Relaxed structures from a DFT study of the reaction O-Ru(EtCp)* + H2O → O-Ru(OH)* + EtCpH (co-reactant's ligand exchange; following O-H* + Ru(EtCp)(dmpd) → O-Ru(EtCp)* + Hdmpd; the grafted Ru is bonded to one O and one OH of the surface; dmpd = 2,4-dimethylpentadienyl) on α-cristobalite SiO2(101) with 4.9 single silanols per nm²

They can include metastable forms and reference structures, such as a clean host or a free molecule. Learned potentials proposed many of the starting structures, and made any amorphous part.

A slab (H16O65RuSi32), relaxed in r2SCAN+rVV10 with the first 40 atoms held:
114
Lattice="12.8567 0 0 -2.0524 12.6918 0 0 0 27.5" pbc="T T F"
H 7.08 2.814 6
H 3.353 5.987 6
H -0.375 9.16 6
H 8.755 12.333 6
H 1.73 0.184 6.474
H 10.859 3.357 6.474
H 7.132 6.53 6.474
H 3.405 9.703 6.474
O 5.86 1.102 7.332
O 2.133 4.275 7.332
O 11.262 7.448 7.332
O 7.535 10.621 7.332
Si 6.589 2.542 7.355
Si 2.862 5.715 7.355
Si -0.866 8.888 7.355
Si 8.264 12.061 7.355
Si 2.254 0.294 7.843
O 9.266 0.518 7.774
Si 11.383 3.467 7.843
O 5.539 3.691 7.774
Si 7.656 6.64 7.843
O 1.812 6.864 7.774
Si 3.929 9.813 7.843
O 10.942 10.037 7.774
O 0 2.816 7.898
O 9.129 5.989 7.898
O 5.402 9.162 7.898
O 1.675 12.335 7.898
Si 5.232 0.017 8.345
O 2.383 1.84 8.29
Si 1.505 3.19 8.345
O 11.512 5.013 8.29
Si 10.634 6.363 8.345
O 7.785 8.186 8.29
Si 6.907 9.536 8.345
O 4.058 11.358 8.29
O 7.806 2.577 8.414
O 4.078 5.75 8.414
O 0.351 8.923 8.414
O 9.48 12.096 8.414
Si 9.109 1.722 8.846
O 10.409 2.677 8.864
Si 5.376 4.891 8.85
O 6.678 5.847 8.864
Si 1.65 8.061 8.852
O 2.949 9.023 8.864
Si 10.779 11.238 8.85
O -0.772 12.191 8.864
O 5.248 0.644 9.837
O 1.545 3.851 9.813
O 10.64 7.014 9.822
O 6.909 10.165 9.834
O 8.943 1.138 10.344
O 5.183 4.288 10.335
O 1.467 7.451 10.336
O 10.571 10.672 10.346
O 0.137 2.166 11.221
Si 4.607 0.428 11.298
Si 0.885 3.601 11.256
O 9.198 5.394 11.283
Si 9.997 6.801 11.286
O 5.455 8.553 11.327
Si 6.283 9.937 11.3
O 1.796 11.696 11.327
O -0.155 4.783 11.598
O 9.001 8.022 11.638
O 3.599 1.633 11.655
O 5.285 11.172 11.652
Si 9.477 1.397 11.851
Si 5.705 4.517 11.852
Si 1.964 7.648 11.865
Si -1.758 10.875 11.864
O -0.296 10.217 12.035
O 10.933 0.76 12.103
O 7.166 3.867 12.062
O 3.434 7.033 12.104
O 9.587 2.963 12.195
O 5.842 6.085 12.181
O 2.08 9.22 12.214
O -1.593 12.44 12.235
O 5.798 0.479 12.409
Si 12.483 1.123 12.357
O 2.049 3.636 12.379
Si 8.69 4.301 12.369
O 11.186 6.799 12.381
Si 4.975 7.429 12.405
O 7.454 9.98 12.409
Si 1.237 10.583 12.368
Si -0.374 5.91 12.747
Si 5.099 12.362 12.715
O 8.426 0.635 12.827
Si 3.372 2.797 12.766
O 4.661 3.765 12.836
O 0.917 6.883 12.832
Si 8.792 9.141 12.8
O 10.058 10.143 12.853
O -0.161 1.805 13.821
O 8.796 4.886 13.873
O 5.304 7.913 13.905
O 1.408 11.162 13.884
H 0.735 1.758 14.182
O 2.998 2.154 14.215
H 9.669 5.114 14.212
O -0.712 5.193 14.166
O 4.865 11.734 14.245
H -0.41 4.287 14.291
O 8.623 8.495 14.269
H 7.808 8.006 14.43
H 4.795 8.578 14.42
H 3.624 1.566 14.644
H 5.518 11.104 14.589
Ru 2.984 11.069 14.863
O 4.125 9.698 15.533
H 3.723 9.179 16.239

A slab (H16O65RuSi32), relaxed in r2SCAN+rVV10 with the first 40 atoms held:
114
Lattice="12.8567 0 0 -2.0524 12.6918 0 0 0 27.5" pbc="T T F"
H 7.08 2.814 6
H 3.353 5.987 6
H -0.375 9.16 6
H 8.755 12.333 6
H 1.73 0.184 6.474
H 10.859 3.357 6.474
H 7.132 6.53 6.474
H 3.405 9.703 6.474
O 5.86 1.102 7.332
O 2.133 4.275 7.332
O 11.262 7.448 7.332
O 7.535 10.621 7.332
Si 6.589 2.542 7.355
Si 2.862 5.715 7.355
Si -0.866 8.888 7.355
Si 8.264 12.061 7.355
Si 2.254 0.294 7.843
O 9.266 0.518 7.774
Si 11.383 3.467 7.843
O 5.539 3.691 7.774
Si 7.656 6.64 7.843
O 1.812 6.864 7.774
Si 3.929 9.813 7.843
O 10.942 10.037 7.774
O 0 2.816 7.898
O 9.129 5.989 7.898
O 5.402 9.162 7.898
O 1.675 12.335 7.898
Si 5.232 0.017 8.345
O 2.383 1.84 8.29
Si 1.505 3.19 8.345
O 11.512 5.013 8.29
Si 10.634 6.363 8.345
O 7.785 8.186 8.29
Si 6.907 9.536 8.345
O 4.058 11.358 8.29
O 7.806 2.577 8.414
O 4.078 5.75 8.414
O 0.351 8.923 8.414
O 9.48 12.096 8.414
Si 9.109 1.722 8.845
O 10.409 2.678 8.864
Si 5.376 4.891 8.85
O 6.678 5.847 8.863
Si 1.65 8.062 8.854
O 2.95 9.023 8.864
Si 10.778 11.238 8.85
O -0.773 12.19 8.864
O 5.251 0.635 9.841
O 1.547 3.855 9.811
O 10.641 7.016 9.821
O 6.911 10.164 9.834
O 8.947 1.138 10.343
O 5.184 4.283 10.333
O 1.472 7.462 10.342
O 10.555 10.674 10.344
O 0.152 2.162 11.22
Si 4.611 0.418 11.303
Si 0.891 3.601 11.256
O 9.194 5.399 11.278
Si 9.998 6.803 11.285
O 5.455 8.557 11.332
Si 6.288 9.938 11.301
O 1.793 11.692 11.341
O -0.155 4.778 11.6
O 9.004 8.024 11.638
O 3.608 1.629 11.656
O 5.297 11.178 11.654
Si 9.487 1.404 11.846
Si 5.706 4.513 11.85
Si 1.963 7.655 11.875
Si 11.095 10.87 11.858
O -0.305 10.2 12.004
O 10.942 0.765 12.097
O 7.168 3.864 12.061
O 3.435 7.044 12.115
O 9.596 2.971 12.184
O 5.841 6.083 12.172
O 2.07 9.224 12.243
O -1.588 12.433 12.233
O 5.805 0.471 12.415
Si 12.493 1.12 12.354
O 2.059 3.642 12.375
Si 8.692 4.303 12.365
O 11.186 6.794 12.38
Si 4.981 7.428 12.408
O 7.457 9.98 12.412
Si 1.214 10.586 12.384
Si -0.374 5.906 12.748
Si 5.116 12.368 12.717
O 8.436 0.649 12.826
Si 3.375 2.793 12.763
O 4.663 3.761 12.838
O 0.918 6.877 12.834
Si 8.794 9.139 12.803
O 10.059 10.142 12.856
O -0.153 1.802 13.819
O 8.801 4.885 13.869
O 5.327 7.901 13.908
O 1.347 11.167 13.896
H 0.746 1.764 14.174
O 2.993 2.141 14.208
H 9.675 5.114 14.206
O -0.715 5.189 14.166
H -0.413 4.284 14.292
O 8.622 8.489 14.269
O 4.899 11.736 14.251
H 7.803 8.006 14.427
H 4.838 8.577 14.43
H 3.555 1.448 14.563
H 5.558 11.113 14.597
Ru 2.999 11.026 14.823
O 4.196 9.696 15.548
H 3.806 9.155 16.242

A slab (H16O65RuSi32), relaxed in r2SCAN+rVV10 with the first 40 atoms held:
114
Lattice="12.8567 0 0 -2.0524 12.6918 0 0 0 27.5" pbc="T T F"
H 7.08 2.814 6
H 3.353 5.987 6
H -0.375 9.16 6
H 8.755 12.333 6
H 1.73 0.184 6.474
H 10.859 3.357 6.474
H 7.132 6.53 6.474
H 3.405 9.703 6.474
O 5.86 1.102 7.332
O 2.133 4.275 7.332
O 11.262 7.448 7.332
O 7.535 10.621 7.332
Si 6.589 2.542 7.355
Si 2.862 5.715 7.355
Si -0.866 8.888 7.355
Si 8.264 12.061 7.355
Si 2.254 0.295 7.843
O 9.267 0.518 7.773
Si 11.383 3.467 7.843
O 5.539 3.691 7.773
Si 7.656 6.64 7.843
O 1.812 6.864 7.773
Si 3.929 9.813 7.843
O 10.941 10.037 7.773
O 0 2.816 7.898
O 9.129 5.989 7.898
O 5.402 9.162 7.898
O 1.675 12.335 7.898
Si 5.232 0.017 8.345
O 2.383 1.84 8.29
Si 1.505 3.19 8.345
O 11.512 5.013 8.29
Si 10.634 6.363 8.345
O 7.785 8.186 8.29
Si 6.907 9.536 8.345
O 4.058 11.358 8.29
O 7.806 2.577 8.414
O 4.078 5.75 8.414
O 0.351 8.923 8.414
O 9.481 12.096 8.414
Si 9.108 1.721 8.849
Si 10.775 11.236 8.847
O 10.408 2.677 8.864
Si 5.378 4.891 8.855
O 6.679 5.849 8.863
Si 1.649 8.066 8.854
O 2.954 9.019 8.865
O -0.773 12.186 8.867
O 5.243 0.668 9.813
O 1.559 3.812 9.835
O 10.682 7.009 9.819
O 6.889 10.171 9.837
O 10.516 10.649 10.327
O 8.949 1.142 10.352
O 5.204 4.315 10.355
O 1.448 7.51 10.358
O 0.192 2.087 11.247
O 9.263 5.293 11.195
Si 4.622 0.393 11.27
Si 0.94 3.523 11.295
Si 10.033 6.716 11.259
O 5.552 8.464 11.307
Si 6.317 9.887 11.317
O 1.855 11.634 11.263
O -0.106 4.705 11.647
O 8.997 7.894 11.624
O 3.585 1.559 11.654
Si 11.101 10.788 11.828
O 5.284 11.056 11.77
Si 9.494 1.35 11.865
Si 5.708 4.484 11.886
Si 1.961 7.657 11.887
O -0.278 10.141 11.87
O 10.955 0.721 12.09
O 7.196 3.884 12.087
O 3.435 7.028 12.05
O 5.866 0.494 12.305
O 9.593 2.908 12.263
Si 8.735 4.274 12.345
O 5.813 6.042 12.303
O 2.095 9.212 12.339
Si 1.207 10.581 12.323
O -1.601 12.336 12.255
Si 12.512 1.043 12.37
O 2.088 3.545 12.434
O 11.199 6.716 12.378
Si 4.962 7.409 12.396
O 7.525 9.929 12.386
Si 5.099 12.326 12.732
O 8.456 0.563 12.833
Si 3.409 2.681 12.82
O 4.693 3.669 12.838
Si -0.343 5.856 12.761
O 0.931 6.85 12.837
Si 8.813 9.028 12.767
O 10.115 9.987 12.83
O -0.13 1.696 13.846
O 8.94 4.981 13.801
O 1.222 11.232 13.803
O 5.03 8.065 13.881
H 0.764 1.619 14.209
H 9.838 4.934 14.158
O -0.71 5.176 14.195
O 8.47 8.33 14.193
O 3.119 1.998 14.251
H 8.745 7.414 14.309
H 5.903 8.196 14.266
O 4.778 11.813 14.296
H -0.282 4.341 14.411
H 3.725 1.315 14.619
Ru 2.938 10.978 14.573
H 4.466 12.575 14.88
O 4.904 0.102 15.412
H 4.672 0.016 16.343

A slab (H16O65RuSi32, net moment 2 μB), relaxed in r2SCAN+rVV10 with the first 40 atoms held:
114
Lattice="12.8567 0 0 -2.0524 12.6918 0 0 0 27.5" pbc="T T F"
H 7.08 2.814 6
H 3.353 5.987 6
H -0.375 9.16 6
H 8.755 12.333 6
H 1.73 0.184 6.474
H 10.859 3.357 6.474
H 7.132 6.53 6.474
H 3.405 9.703 6.474
O 5.86 1.102 7.332
O 2.133 4.275 7.332
O 11.262 7.448 7.332
O 7.535 10.621 7.332
Si 6.589 2.542 7.355
Si 2.862 5.715 7.355
Si -0.866 8.888 7.355
Si 8.264 12.061 7.355
Si 2.254 0.295 7.843
O 9.267 0.518 7.773
Si 11.383 3.467 7.843
O 5.539 3.691 7.773
Si 7.656 6.64 7.843
O 1.812 6.864 7.773
Si 3.929 9.813 7.843
O 10.941 10.037 7.773
O 0 2.816 7.898
O 9.129 5.989 7.898
O 5.402 9.162 7.898
O 1.675 12.335 7.898
Si 5.232 0.017 8.345
O 2.383 1.84 8.29
Si 1.505 3.19 8.345
O 11.512 5.013 8.29
Si 10.634 6.363 8.345
O 7.785 8.186 8.29
Si 6.907 9.536 8.345
O 4.058 11.358 8.29
O 7.806 2.577 8.414
O 4.078 5.75 8.414
O 0.351 8.923 8.414
O 9.481 12.096 8.414
Si 9.11 1.722 8.847
Si 1.648 8.063 8.849
Si 10.775 11.236 8.848
O 10.409 2.679 8.864
Si 5.379 4.893 8.856
O 6.68 5.85 8.861
O 2.952 9.02 8.865
O -0.773 12.186 8.866
O 5.231 0.607 9.843
O 1.557 3.834 9.824
O 10.684 7.023 9.813
O 6.901 10.183 9.831
O 1.441 7.463 10.333
O 10.511 10.656 10.329
O 8.959 1.149 10.353
O 5.217 4.331 10.363
O 0.216 2.113 11.249
O 9.245 5.339 11.196
Si 4.629 0.42 11.327
Si 0.937 3.562 11.284
Si 10.03 6.753 11.254
O 5.511 8.517 11.287
Si 6.307 9.921 11.306
O 1.774 11.718 11.449
O 3.652 1.658 11.649
O -0.124 4.732 11.632
O 9.003 7.941 11.612
O 5.3 11.12 11.739
Si 11.093 10.802 11.831
Si 9.517 1.39 11.854
Si 5.724 4.54 11.891
Si 1.962 7.652 11.853
O -0.303 10.126 11.882
O 3.435 7.019 12.03
O 10.976 0.758 12.088
O 7.2 3.921 12.112
O 9.612 2.952 12.23
O 2.106 9.219 12.226
O -1.585 12.355 12.239
Si 8.744 4.309 12.346
O 5.844 6.106 12.276
O 5.891 0.516 12.352
Si 12.536 1.065 12.367
O 2.093 3.618 12.413
O 11.194 6.749 12.375
Si 4.949 7.447 12.374
O 7.498 9.942 12.394
Si 1.169 10.542 12.404
Si -0.349 5.884 12.75
Si 5.145 12.359 12.745
O 8.483 0.624 12.841
Si 3.419 2.773 12.807
O 0.931 6.869 12.826
Si 8.8 9.058 12.767
O 10.084 10.038 12.839
O 4.692 3.772 12.865
O -0.102 1.711 13.845
O 8.97 4.999 13.807
O 4.995 8.112 13.858
O 1.129 10.901 13.979
H 9.878 4.968 14.142
H 0.799 1.66 14.193
O 3.101 2.077 14.229
O -0.72 5.202 14.182
O 8.465 8.346 14.187
H 8.747 7.432 14.301
H 5.864 8.25 14.252
O 4.985 11.763 14.309
H -0.275 4.38 14.411
Ru 2.936 11.153 14.543
H 3.74 1.417 14.583
H 5.17 12.429 14.986
O 4.786 0.197 15.344
H 4.268 0.072 16.151
